Relaxed structures from a DFT study of the gas-phase protolysis TiF4 + HCOOH → Ti(HCOO)F3 + HF

They can include metastable forms and fragments. Learned potentials proposed many of the starting structures.

A free molecule (1 C, 3 F, 1 H, 2 O and 1 Ti atoms, singlet), relaxed in ωB97X-D3(BJ):
8
pbc="F F F"
Ti -0.821 -0.072 0.453
F -1.045 1.384 1.381
F -1.132 -1.328 1.627
F -2.055 -0.345 -0.744
O 0.427 0.953 -0.969
C 1.305 0.102 -0.709
H 2.297 0.109 -1.194
O 1.024 -0.803 0.156

The reactants' complex (1 C, 4 F, 2 H, 2 O and 1 Ti atoms, singlet), relaxed in ωB97X-D3(BJ):
10
pbc="F F F"
Ti 0.734 -1.102 0.63
F 0.725 -0.388 2.228
F -0.853 -1.32 -0.224
F 0.938 -2.782 1.07
F 2.17 -0.887 -0.348
O 0.377 1.028 0.02
C -0.504 1.61 -0.595
H -0.458 2.697 -0.776
O -1.576 1.056 -1.102
H -1.554 0.088 -0.902
